Relaxed structures: I-42d CdSnAs2(110) on I4/mmm Ba2SnO4(001)

2 cells of CdSnAs2(110) on 6 of Ba2SnO4(001), with [1-10] along [010]; the film is strained by +3.7% and −4.3% in the plane and −0.5% along its normal. The learned potential PET-MAD placed the film on the substrate, for up to three pairs of terminations. DFT then relaxed up to 6 Å on each side of the interface, with the rest of the substrate held and the rest of the film rigid, and the same atoms of each slab alone.

The interface (44 As, 36 Ba, 22 Cd, 72 O and 40 Sn atoms), relaxed in r2SCAN+rVV10:
214
Lattice="8.2876 0 0 0 12.4314 0 0 0 56" pbc="T T F"
O 4.139 0.004 6.758
O 8.283 0.004 6.758
O 4.139 4.147 6.758
O 8.283 4.147 6.758
O 4.139 8.291 6.758
O 8.283 8.291 6.758
Ba 2.072 2.072 6.855
Ba 6.216 2.072 6.855
Ba 2.072 6.216 6.855
Ba 6.216 6.216 6.855
Ba 2.072 10.36 6.855
Ba 6.216 10.36 6.855
O 2.069 0.001 8.799
Sn 4.14 0.001 8.797
O 6.213 0.001 8.799
Sn 8.284 0.001 8.797
O 4.142 2.074 8.8
O 8.286 2.074 8.8
O 2.069 4.144 8.799
Sn 4.14 4.145 8.797
O 6.213 4.144 8.799
Sn 8.284 4.145 8.797
O 4.142 6.217 8.8
O 8.286 6.217 8.8
O 2.069 8.288 8.799
Sn 4.14 8.289 8.797
O 6.213 8.288 8.799
Sn 8.284 8.289 8.797
O 4.142 10.361 8.8
O 8.286 10.361 8.8
Ba 2.067 2.071 10.742
Ba 6.211 2.071 10.742
Ba 2.067 6.215 10.742
Ba 6.211 6.215 10.742
Ba 2.067 10.359 10.742
Ba 6.211 10.359 10.742
O -0.001 0.005 10.866
O 4.143 0.005 10.866
O -0.001 4.149 10.866
O 4.143 4.149 10.866
O -0.001 8.293 10.866
O 4.143 8.293 10.866
O 2.072 2.072 13.362
O 6.216 2.072 13.362
O 2.072 6.216 13.362
O 6.216 6.216 13.362
O 2.072 10.36 13.362
O 6.216 10.36 13.362
Ba 0 0 13.487
Ba 4.144 0 13.487
Ba 0 4.144 13.487
Ba 4.144 4.144 13.487
Ba 0 8.288 13.487
Ba 4.144 8.288 13.487
O 2.072 0 15.433
O 6.216 0 15.433
O 0 2.072 15.433
Sn 2.072 2.072 15.433
O 4.144 2.072 15.433
Sn 6.216 2.072 15.433
O 2.072 4.144 15.433
O 6.216 4.144 15.433
O 0 6.216 15.433
Sn 2.072 6.216 15.433
O 4.144 6.216 15.433
Sn 6.216 6.216 15.433
O 2.072 8.288 15.433
O 6.216 8.288 15.433
O 0 10.36 15.433
Sn 2.072 10.36 15.433
O 4.144 10.36 15.433
Sn 6.216 10.36 15.433
Ba 0 0 17.38
Ba 4.144 0 17.38
Ba 0 4.144 17.38
Ba 4.144 4.144 17.38
Ba 0 8.288 17.38
Ba 4.144 8.288 17.38
O 2.072 2.072 17.504
O 6.216 2.072 17.504
O 2.072 6.216 17.504
O 6.216 6.216 17.504
O 2.072 10.36 17.504
O 6.216 10.36 17.504
O 4.164 4.13 19.936
O 0.002 0.036 19.972
O 4.149 0.173 20.013
O 4.13 8.139 20.002
O 0.01 8.244 19.993
Ba 2.04 2.06 20.142
Ba 6.253 2.059 20.138
O 8.279 4.15 20.09
Ba 2.059 10.345 20.128
Ba 6.228 10.35 20.13
Ba 2.032 6.24 20.16
Ba 6.256 6.237 20.158
Sn 4.148 4.153 21.928
O 4.141 10.361 21.89
O 2.074 0.015 22.017
O 6.22 0 22.019
O 6.208 8.285 22.016
O 0.002 10.358 21.986
Sn 0.004 12.415 22.04
Sn 4.146 0.004 22.068
O 0.004 2.079 22.067
O 8.285 6.21 22.084
O 2.074 8.281 22.052
Sn 4.143 8.279 22.06
Sn 8.282 8.278 22.078
O 2.148 4.139 22.216
Sn 0.004 4.165 22.172
O 4.145 2.154 22.298
O 6.146 4.144 22.262
O 4.145 6.149 22.256
Ba 6.194 10.329 24.05
Ba 2.095 10.352 24.024
O 0.012 0.001 24.066
Ba 1.961 1.947 24.095
Ba 6.331 1.932 24.063
O 8.253 8.333 24.081
O 4.171 8.408 24.06
O 4.146 12.309 24.07
O 0.04 4.12 24.168
Ba 2.047 6.348 24.246
Ba 6.184 6.35 24.254
O 4.066 5.077 25.446
As 2.102 8.869 27.068
As 6.145 2.631 27.187
Sn 4.177 4.251 27.235
As 2.078 2.68 27.321
As 6.298 8.854 27.268
Cd 8.182 4.027 27.77
Sn 0.137 10.191 27.906
Cd 4.135 10.232 27.888
As 4.08 5.9 29.348
Cd 2.123 7.628 29.449
Sn 2.106 1.284 29.499
Cd 6.2 1.491 29.481
As 0.048 5.987 29.506
Sn 6.161 7.442 29.503
As 8.246 12.194 29.511
As 4.223 12.184 29.578
As 2.104 2.82 31.643
Cd 4.141 4.481 31.59
As 6.213 9.011 31.624
As 6.243 2.886 31.697
Sn 0.055 4.44 31.651
As 2.086 9.061 31.669
Sn 4.17 10.629 31.687
Cd 8.271 10.632 31.676
Cd 2.083 1.336 33.818
Sn 6.242 1.319 33.802
As 4.161 5.937 33.821
As 0.021 5.963 33.784
Sn 2.099 7.535 33.802
Cd 6.227 7.552 33.818
As 0.017 12.153 33.821
As 4.165 12.179 33.784
As 6.231 2.83 35.944
Cd 0.009 4.447 35.948
As 2.087 9.046 35.944
Cd 4.153 10.663 35.948
As 2.091 2.855 35.98
Sn 4.167 4.426 35.962
As 6.234 9.071 35.98
Sn 0.024 10.642 35.962
Sn 2.099 1.319 38.106
Cd 6.227 1.336 38.122
As 0.017 5.937 38.126
As 4.165 5.963 38.089
Sn 6.242 7.535 38.106
Cd 2.083 7.552 38.122
As 0.021 12.179 38.089
As 4.161 12.153 38.126
As 2.087 2.83 40.249
As 6.231 9.046 40.249
As 6.234 2.855 40.285
Sn 0.024 4.426 40.267
Cd 4.153 4.447 40.252
As 2.091 9.071 40.285
Sn 4.167 10.642 40.267
Cd 0.009 10.663 40.252
Cd 2.083 1.336 42.427
Sn 6.242 1.319 42.411
As 4.161 5.937 42.431
As 0.021 5.963 42.394
Sn 2.099 7.535 42.411
Cd 6.227 7.552 42.427
As 0.017 12.153 42.431
As 4.165 12.179 42.394
Cd 0.029 4.428 44.523
Cd 4.172 10.643 44.523
As 2.09 2.808 44.585
As 6.231 2.828 44.583
Sn 4.147 4.415 44.554
As 2.087 9.044 44.583
As 6.234 9.023 44.585
Sn 0.003 10.631 44.554
Sn 2.129 1.263 46.738
As 0.112 5.954 46.7
As 4.134 5.976 46.664
Sn 6.273 7.478 46.738
As 4.256 12.17 46.7
As 8.278 12.191 46.664
Cd 6.264 1.457 46.887
Cd 2.12 7.673 46.887
Cd 4.255 4.005 48.355
Sn 8.23 3.971 48.368
Cd 0.112 10.22 48.355
Sn 4.086 10.187 48.368
As 2.076 2.635 48.97
As 6.22 8.851 48.97
As 6.281 2.684 49.259
As 2.137 8.9 49.259

The strained slab of I-42d CdSnAs2(110) alone (44 As, 22 Cd and 22 Sn atoms), relaxed in r2SCAN+rVV10:
88
Lattice="8.2876 0 0 0 12.4314 0 0 0 35.84" pbc="T T F"
As 6.19 2.689 6.747
As 2.046 8.905 6.747
As 2.11 2.623 7.066
As 6.254 8.839 7.066
Sn 4.244 3.953 7.683
Cd 8.222 3.986 7.678
Sn 0.1 10.168 7.683
Cd 4.078 10.202 7.679
Cd 6.19 1.48 9.128
Cd 2.046 7.695 9.128
Sn 2.054 1.249 9.298
As 4.052 5.961 9.316
Sn 6.198 7.465 9.298
As 8.196 12.177 9.316
As 0.052 5.966 9.364
As 4.195 12.182 9.364
As 2.071 2.791 11.446
As 6.245 2.827 11.449
As 2.101 9.043 11.449
As 6.214 9.007 11.446
Sn 0.033 4.418 11.485
Cd 4.137 4.402 11.489
Sn 4.177 10.634 11.485
Cd 8.281 10.618 11.489
Cd 2.064 1.331 13.628
Sn 6.224 1.314 13.612
As 4.142 5.932 13.631
As 0.003 5.958 13.594
Sn 2.08 7.529 13.612
Cd 6.208 7.546 13.628
As 8.286 12.148 13.631
As 4.146 12.174 13.594
As 6.213 2.825 15.754
As 2.072 2.85 15.79
Sn 4.149 4.421 15.772
Cd 8.278 4.442 15.758
As 2.069 9.041 15.754
As 6.216 9.066 15.79
Sn 0.005 10.637 15.772
Cd 4.134 10.658 15.758
Sn 2.08 1.314 17.916
Cd 6.208 1.331 17.932
As 8.286 5.932 17.936
As 4.146 5.958 17.899
Cd 2.064 7.546 17.932
Sn 6.224 7.529 17.916
As 4.142 12.148 17.936
As 0.003 12.174 17.899
As 2.069 2.825 20.059
As 6.216 2.85 20.095
Sn 0.005 4.421 20.076
Cd 4.134 4.442 20.062
As 6.213 9.041 20.059
As 2.072 9.066 20.095
Sn 4.149 10.637 20.076
Cd 8.278 10.658 20.062
Cd 2.064 1.331 22.237
Sn 6.224 1.314 22.221
As 4.142 5.932 22.241
As 0.003 5.958 22.204
Sn 2.08 7.529 22.221
Cd 6.208 7.546 22.237
As 8.286 12.148 22.241
As 4.146 12.174 22.204
Cd 0.01 4.423 24.333
Cd 4.154 10.638 24.333
As 2.071 2.802 24.395
As 6.212 2.823 24.393
Sn 4.128 4.41 24.364
As 2.068 9.039 24.393
As 6.215 9.018 24.395
Sn 8.272 10.626 24.364
Sn 2.111 1.258 26.548
As 0.093 5.949 26.51
As 4.116 5.97 26.474
Sn 6.254 7.473 26.548
As 4.237 12.164 26.51
As 8.259 12.186 26.474
Cd 6.245 1.452 26.697
Cd 2.101 7.667 26.697
Cd 4.237 4 28.165
Sn 8.211 3.966 28.178
Cd 0.093 10.215 28.165
Sn 4.067 10.182 28.178
As 2.057 2.63 28.78
As 6.201 8.846 28.78
As 6.263 2.679 29.069
As 2.119 8.895 29.069
